Relaxed structures from a DFT study of HF adsorbed on bare α-Al2O3(0001)

They can include metastable forms and reference structures, such as a clean host or a free molecule. Learned potentials proposed many of the starting structures, and made any amorphous part.

A slab (Al56FHO84), relaxed in r2SCAN+rVV10 with the first 35 atoms held:
142
Lattice="12.5758 0 0 -6.2879 10.891 0 0 0 24" pbc="T T F"
Al 0.001 0 5
Al 8.085 1.556 5
Al 3.594 3.112 5
Al -0.897 4.668 5
Al 7.187 6.224 5
Al 2.696 7.78 5
Al -1.796 9.335 5
O 11.002 0.59 5.137
O 1.299 1.069 5.137
O 3.871 1.453 5.137
O 6.511 2.146 5.137
O 9.383 2.625 5.137
O -0.621 3.009 5.137
O 2.019 3.702 5.137
O 4.892 4.181 5.137
O 7.464 4.565 5.137
O -2.472 5.258 5.137
O 0.401 5.737 5.137
O 2.972 6.121 5.137
O 5.612 6.814 5.137
O -4.091 7.293 5.137
O -1.519 7.677 5.137
O 1.121 8.369 5.137
O 3.994 8.848 5.137
O 6.565 9.233 5.137
O -3.37 9.925 5.137
O -0.498 10.404 5.137
O 2.074 10.789 5.137
Al 5.391 1.038 6.002
Al 0.899 2.594 6.002
Al 8.984 4.149 6.002
Al 4.492 5.705 6.002
Al 0.001 7.261 6.002
Al -4.49 8.817 6.002
Al 3.594 10.373 6.002
Al 2.694 0.521 6.285
Al 10.78 2.072 6.284
Al 6.289 3.63 6.283
Al 1.799 5.182 6.28
Al -2.697 6.743 6.283
Al 5.393 8.299 6.283
Al 0.899 9.858 6.283
O 4.275 0.066 7.278
O 6.79 0.561 7.28
O 9.588 0.93 7.281
O -0.22 1.623 7.283
O 2.298 2.121 7.278
O 5.102 2.493 7.279
O 7.87 3.174 7.282
O 10.382 3.667 7.279
O 0.607 4.053 7.282
O 3.381 4.734 7.275
O 5.898 5.23 7.28
O 8.699 5.599 7.28
O -1.108 6.283 7.285
O 1.402 6.788 7.287
O 4.211 7.159 7.276
O 6.978 7.838 7.28
O -3.076 8.336 7.292
O -0.29 8.71 7.287
O 2.471 9.393 7.289
O 4.991 9.894 7.281
O -4.776 10.26 7.274
Al 8.081 1.555 8.179
Al 3.591 3.116 8.173
Al -0.907 4.653 8.162
Al 7.195 6.224 8.178
Al 2.712 7.781 8.175
Al -1.796 9.354 8.184
Al -6.285 10.888 8.174
Al -0.001 7.259 8.542
Al 5.383 1.048 8.589
Al 0.897 2.58 8.616
Al 8.975 4.141 8.59
Al 4.512 5.703 8.576
Al -4.491 8.816 8.59
Al 3.591 10.379 8.592
O 1.111 0.944 9.441
O 8.363 0.105 9.481
O 11.171 0.48 9.474
O 3.868 1.67 9.468
O 6.681 2.04 9.476
O 9.202 2.529 9.484
O -0.603 3.245 9.493
O 2.19 3.612 9.452
O 4.699 4.094 9.479
O 7.468 4.772 9.478
O -2.302 5.143 9.467
O 0.226 5.647 9.5
O 2.996 6.34 9.451
O 5.788 6.704 9.477
O 8.305 7.193 9.48
O -1.468 7.854 9.524
O 1.256 8.233 9.522
O 3.793 8.75 9.478
O 6.571 9.431 9.475
O -3.19 9.806 9.479
O -0.692 10.317 9.47
Al 1.849 5.196 10.37
Al 2.667 0.544 10.477
Al 10.803 2.067 10.502
Al 6.272 3.629 10.475
Al -2.708 6.731 10.494
Al 5.391 8.302 10.476
Al 0.886 9.883 10.494
Al -0.937 4.644 10.731
Al 0.001 0.02 10.751
Al 8.087 1.566 10.759
Al 3.549 3.097 10.764
Al 7.181 6.221 10.759
Al 2.695 7.78 10.777
Al -1.814 9.365 10.776
Al -0.019 7.293 11.41
O 6.953 0.471 11.627
O 9.602 1.139 11.631
O -0.374 1.544 11.591
O 2.411 2.013 11.577
O 5.087 2.706 11.622
O 7.673 3.083 11.628
O -2.027 3.559 11.635
O 3.165 4.646 11.605
O 6.059 5.114 11.625
O 8.701 5.799 11.629
O -1.279 6.166 11.607
O 1.546 6.623 11.583
O 4.21 7.351 11.624
O 6.784 7.745 11.625
O -2.925 8.228 11.621
O -0.285 8.952 11.616
O 2.294 9.307 11.627
O 5.164 9.785 11.613
O -4.776 10.474 11.625
O -2.212 10.885 11.626
O 0.621 4.187 11.707
Al 5.377 1.054 11.807
Al 8.973 4.142 11.806
Al 4.483 5.692 11.78
Al -4.499 8.818 11.791
Al 3.594 10.375 11.798
Al 0.91 2.436 12.314
H 0.767 4.771 12.467
F 0.91 2.672 13.956

A slab (Al56FHO84), relaxed in r2SCAN+rVV10 with the first 35 atoms held:
142
Lattice="12.5758 0 0 -6.2879 10.891 0 0 0 24" pbc="T T F"
Al 0.001 0 5
Al 8.085 1.556 5
Al 3.594 3.112 5
Al -0.897 4.668 5
Al 7.187 6.224 5
Al 2.696 7.78 5
Al -1.796 9.335 5
O 11.002 0.59 5.137
O 1.299 1.069 5.137
O 3.871 1.453 5.137
O 6.511 2.146 5.137
O 9.383 2.625 5.137
O -0.621 3.009 5.137
O 2.019 3.702 5.137
O 4.892 4.181 5.137
O 7.464 4.565 5.137
O -2.472 5.258 5.137
O 0.401 5.737 5.137
O 2.972 6.121 5.137
O 5.612 6.814 5.137
O -4.091 7.293 5.137
O -1.519 7.677 5.137
O 1.121 8.369 5.137
O 3.994 8.848 5.137
O 6.565 9.233 5.137
O -3.37 9.925 5.137
O -0.498 10.404 5.137
O 2.074 10.789 5.137
Al 5.391 1.038 6.002
Al 0.899 2.594 6.002
Al 8.984 4.149 6.002
Al 4.492 5.705 6.002
Al 0.001 7.261 6.002
Al -4.49 8.817 6.002
Al 3.594 10.373 6.002
Al 2.698 0.521 6.285
Al 10.784 2.078 6.28
Al 6.287 3.633 6.283
Al 1.797 5.184 6.286
Al -2.693 6.743 6.283
Al 5.391 8.295 6.284
Al 0.895 9.852 6.284
O 4.283 0.059 7.281
O 6.801 0.555 7.29
O 9.591 0.932 7.287
O -0.219 1.611 7.282
O 2.299 2.11 7.283
O 5.107 2.487 7.281
O 7.865 3.178 7.276
O 10.38 3.673 7.275
O 0.609 4.041 7.278
O 3.385 4.736 7.274
O 5.894 5.235 7.28
O 8.693 5.604 7.28
O -1.116 6.283 7.28
O 1.4 6.781 7.278
O 4.202 7.17 7.292
O 6.972 7.845 7.28
O -3.088 8.34 7.282
O -0.286 8.711 7.28
O 2.485 9.396 7.287
O 4.996 9.901 7.285
O -4.772 10.269 7.279
Al 0.019 0 8.163
Al 8.076 1.57 8.176
Al 3.595 3.116 8.174
Al -0.899 4.664 8.173
Al 7.183 6.23 8.178
Al 2.68 7.77 8.184
Al -1.793 9.333 8.179
Al 3.597 10.372 8.541
Al 5.387 1.032 8.592
Al 0.912 2.598 8.616
Al 8.975 4.168 8.576
Al 4.494 5.706 8.59
Al -0.004 7.249 8.589
Al -4.479 8.814 8.59
O 2.222 3.602 9.441
O 8.413 0.082 9.522
O 11.167 0.483 9.5
O 1.086 0.967 9.493
O 3.882 1.655 9.474
O 6.696 2.021 9.479
O 9.182 2.536 9.451
O -0.628 3.202 9.453
O 4.718 4.087 9.475
O 7.471 4.773 9.477
O -2.3 5.134 9.479
O 0.214 5.626 9.468
O 2.986 6.337 9.48
O 5.789 6.708 9.48
O 8.304 7.193 9.478
O -1.512 7.877 9.476
O 1.293 8.245 9.47
O 3.815 8.805 9.525
O 6.58 9.438 9.467
O -3.196 9.816 9.484
O -0.677 10.302 9.482
Al 10.746 2.115 10.371
Al 2.692 0.543 10.502
Al 6.285 3.63 10.476
Al 1.79 5.149 10.478
Al -2.684 6.729 10.476
Al 5.407 8.292 10.495
Al 0.881 9.828 10.495
Al -6.246 10.869 10.731
Al 8.086 1.556 10.778
Al 3.578 3.103 10.752
Al -0.862 4.636 10.764
Al 7.193 6.22 10.759
Al 2.679 7.749 10.776
Al -1.805 9.332 10.759
Al 3.576 10.34 11.406
O 6.964 0.445 11.628
O 9.662 1.139 11.583
O 2.445 2.015 11.592
O 5.115 2.691 11.614
O 7.699 3.082 11.625
O -2.011 3.53 11.605
O 0.646 4.193 11.577
O 3.2 4.629 11.625
O 6.071 5.115 11.626
O 8.712 5.802 11.625
O -1.292 6.164 11.623
O 1.562 6.644 11.626
O 4.22 7.356 11.621
O 6.799 7.747 11.629
O -2.912 8.215 11.629
O -0.29 8.897 11.628
O 2.273 9.28 11.616
O 5.182 9.812 11.606
O -4.761 10.467 11.635
O -2.193 10.857 11.631
O -0.342 1.556 11.707
Al 5.389 1.037 11.799
Al 9 4.149 11.78
Al 4.495 5.697 11.791
Al -0.006 7.241 11.807
Al -4.479 8.811 11.807
Al 1.029 2.681 12.313
H 11.655 1.391 12.467
F 0.824 2.561 13.956

A slab (Al56FHO84), relaxed in r2SCAN+rVV10 with the first 35 atoms held:
142
Lattice="12.5758 0 0 -6.2879 10.891 0 0 0 24" pbc="T T F"
Al 0.001 0 5
Al 8.085 1.556 5
Al 3.594 3.112 5
Al -0.897 4.668 5
Al 7.187 6.224 5
Al 2.696 7.78 5
Al -1.796 9.335 5
O 11.002 0.59 5.137
O 1.299 1.069 5.137
O 3.871 1.453 5.137
O 6.511 2.146 5.137
O 9.383 2.625 5.137
O -0.621 3.009 5.137
O 2.019 3.702 5.137
O 4.892 4.181 5.137
O 7.464 4.565 5.137
O -2.472 5.258 5.137
O 0.401 5.737 5.137
O 2.972 6.121 5.137
O 5.612 6.814 5.137
O -4.091 7.293 5.137
O -1.519 7.677 5.137
O 1.121 8.369 5.137
O 3.994 8.848 5.137
O 6.565 9.233 5.137
O -3.37 9.925 5.137
O -0.498 10.404 5.137
O 2.074 10.789 5.137
Al 5.391 1.038 6.002
Al 0.899 2.594 6.002
Al 8.984 4.149 6.002
Al 4.492 5.705 6.002
Al 0.001 7.261 6.002
Al -4.49 8.817 6.002
Al 3.594 10.373 6.002
Al 2.691 0.52 6.28
Al 10.783 2.075 6.285
Al 6.291 3.633 6.284
Al 1.795 5.188 6.285
Al -2.695 6.74 6.283
Al 5.39 8.299 6.283
Al 0.902 9.852 6.284
O 4.28 0.06 7.287
O 6.791 0.565 7.287
O 9.598 0.933 7.278
O -0.21 1.619 7.278
O 2.309 2.117 7.282
O 5.098 2.487 7.285
O 7.86 3.165 7.292
O 10.377 3.675 7.274
O 0.618 4.048 7.283
O 3.376 4.736 7.279
O 5.891 5.227 7.28
O 8.69 5.598 7.279
O -1.113 6.29 7.281
O 1.402 6.791 7.281
O 4.204 7.158 7.282
O 6.971 7.838 7.28
O -3.09 8.334 7.276
O -0.287 8.723 7.29
O 2.482 9.399 7.28
O 4.999 9.895 7.279
O -4.776 10.264 7.275
Al 0.006 0.001 8.173
Al 8.102 1.548 8.184
Al 3.586 3.128 8.162
Al -0.901 4.667 8.174
Al 7.184 6.217 8.178
Al 2.697 7.784 8.179
Al -1.803 9.32 8.176
Al 5.39 1.04 8.541
Al 0.889 2.602 8.616
Al 8.983 4.15 8.59
Al 4.489 5.717 8.59
Al 0.007 7.26 8.592
Al -4.502 8.8 8.576
Al 3.608 10.374 8.589
O -0.636 3.234 9.441
O 8.384 0.109 9.47
O 11.191 0.484 9.468
O 1.136 0.966 9.452
O 3.881 1.65 9.5
O 6.638 2.012 9.526
O 9.19 2.528 9.479
O 2.214 3.569 9.493
O 4.707 4.091 9.466
O 7.467 4.771 9.48
O -2.304 5.154 9.475
O 0.221 5.645 9.474
O 2.98 6.327 9.484
O 5.79 6.706 9.478
O 8.302 7.195 9.477
O -1.504 7.9 9.478
O 1.3 8.265 9.481
O 3.817 8.754 9.476
O 6.587 9.444 9.478
O -3.193 9.796 9.45
O -0.683 10.357 9.522
Al 2.678 0.469 10.37
Al 10.816 2.087 10.478
Al 6.286 3.648 10.494
Al 1.779 5.171 10.502
Al -2.691 6.74 10.476
Al 5.398 8.314 10.475
Al 0.931 9.851 10.495
Al 3.593 3.158 10.73
Al 0.011 0.047 10.764
Al 8.12 1.557 10.776
Al -0.881 4.658 10.751
Al 7.187 6.231 10.759
Al 2.703 7.773 10.759
Al -1.796 9.336 10.778
Al 5.428 1.039 11.403
O 4.066 0.019 11.582
O 6.998 0.44 11.615
O 9.636 1.142 11.626
O -0.359 1.575 11.577
O 5.083 2.693 11.606
O 7.691 3.088 11.621
O -2.014 3.568 11.625
O 0.627 4.221 11.592
O 3.199 4.645 11.635
O 6.062 5.125 11.629
O 8.706 5.812 11.625
O -1.293 6.195 11.613
O 1.576 6.675 11.631
O 4.224 7.373 11.628
O 6.79 7.756 11.625
O -2.924 8.238 11.624
O -0.272 8.919 11.628
O 2.323 9.302 11.628
O 5.191 9.801 11.622
O -4.744 10.496 11.605
O 2.419 2.037 11.706
Al 8.989 4.156 11.79
Al 4.491 5.718 11.806
Al 0.003 7.26 11.798
Al -4.498 8.831 11.78
Al 3.615 10.376 11.806
Al 0.759 2.662 12.313
H 2.853 1.618 12.465
F 0.965 2.544 13.956

A slab (Al56FHO84), relaxed in r2SCAN+rVV10 with the first 35 atoms held:
142
Lattice="12.5758 0 0 -6.2879 10.891 0 0 0 24" pbc="T T F"
Al 0.001 0 5
Al 8.085 1.556 5
Al 3.594 3.112 5
Al -0.897 4.668 5
Al 7.187 6.224 5
Al 2.696 7.78 5
Al -1.796 9.335 5
O 11.002 0.59 5.137
O 1.299 1.069 5.137
O 3.871 1.453 5.137
O 6.511 2.146 5.137
O 9.383 2.625 5.137
O -0.621 3.009 5.137
O 2.019 3.702 5.137
O 4.892 4.181 5.137
O 7.464 4.565 5.137
O -2.472 5.258 5.137
O 0.401 5.737 5.137
O 2.972 6.121 5.137
O 5.612 6.814 5.137
O -4.091 7.293 5.137
O -1.519 7.677 5.137
O 1.121 8.369 5.137
O 3.994 8.848 5.137
O 6.565 9.233 5.137
O -3.37 9.925 5.137
O -0.498 10.404 5.137
O 2.074 10.789 5.137
Al 5.391 1.038 6.002
Al 0.899 2.594 6.002
Al 8.984 4.149 6.002
Al 4.492 5.705 6.002
Al 0.001 7.261 6.002
Al -4.49 8.817 6.002
Al 3.594 10.373 6.002
Al 2.703 0.517 6.284
Al 10.782 2.082 6.282
Al 6.289 3.633 6.285
Al 1.794 5.184 6.284
Al -2.695 6.745 6.289
Al 5.396 8.29 6.279
Al 0.891 9.855 6.285
O 4.292 0.067 7.274
O 6.818 0.56 7.3
O 9.594 0.932 7.294
O -0.235 1.601 7.301
O 2.293 2.115 7.282
O 5.108 2.489 7.283
O 7.87 3.18 7.277
O 10.385 3.669 7.281
O 0.603 4.036 7.284
O 3.376 4.733 7.283
O 5.889 5.233 7.275
O 8.698 5.597 7.274
O -1.113 6.284 7.282
O 1.396 6.775 7.277
O 4.193 7.176 7.295
O 6.967 7.846 7.277
O -3.086 8.34 7.277
O -0.282 8.714 7.278
O 2.489 9.391 7.286
O 4.995 9.909 7.279
O -4.766 10.268 7.269
Al 8.088 1.594 8.195
Al 3.593 3.104 8.179
Al -0.907 4.668 8.184
Al 7.195 6.224 8.175
Al 2.66 7.758 8.185
Al -1.793 9.34 8.183
Al -6.244 10.869 8.156
Al 3.598 10.37 8.48
Al 5.394 1.033 8.599
Al 0.888 2.6 8.596
Al 8.983 4.167 8.599
Al 4.489 5.7 8.581
Al -0.016 7.259 8.596
Al -4.471 8.809 8.626
O 5.783 6.7 9.449
O 8.298 7.174 9.445
O 6.544 9.464 9.441
O -3.174 9.835 9.443
O 8.452 0.057 9.549
O 1.089 0.968 9.461
O 3.878 1.662 9.478
O 6.705 2.029 9.484
O 9.192 2.542 9.477
O -0.626 3.207 9.492
O 2.191 3.596 9.476
O 4.707 4.088 9.473
O 7.468 4.778 9.476
O -2.296 5.152 9.485
O 0.218 5.636 9.479
O 2.991 6.355 9.486
O -1.512 7.887 9.474
O 1.298 8.248 9.466
O -0.67 10.308 9.481
O 11.078 0.399 9.62
O 3.836 8.848 9.55
Al 5.454 8.248 10.406
Al 2.698 0.485 10.5
Al 10.763 2.11 10.545
Al 6.289 3.662 10.478
Al 1.791 5.189 10.483
Al -2.713 6.778 10.498
Al 0.858 9.835 10.521
Al 0.08 0.013 10.753
Al 8.067 1.604 10.813
Al 3.591 3.112 10.754
Al -0.904 4.685 10.763
Al 7.207 6.273 10.774
Al 2.68 7.783 10.799
Al -1.84 9.325 10.773
Al 3.509 10.433 11.04
O 6.944 0.464 11.62
O 9.595 1.155 11.612
O -0.381 1.519 11.628
O 2.468 2.003 11.617
O 5.114 2.709 11.62
O 7.676 3.124 11.648
O 0.619 4.252 11.629
O 3.199 4.649 11.616
O 6.067 5.151 11.613
O 8.704 5.825 11.639
O -1.301 6.2 11.632
O 1.561 6.673 11.641
O 4.238 7.384 11.612
O 6.808 7.827 11.561
O -2.969 8.241 11.587
O -0.302 8.914 11.638
O 2.301 9.328 11.586
O 5.114 9.811 11.646
O -4.753 10.419 11.588
O -2.194 10.865 11.63
O -2.021 3.588 11.655
Al 5.376 1.05 11.81
Al 0.903 2.599 11.822
Al 8.982 4.178 11.835
Al 4.493 5.721 11.793
Al -0.014 7.265 11.834
Al -4.473 8.812 12.259
H 5.238 9.477 12.542
F -4.618 8.827 13.919
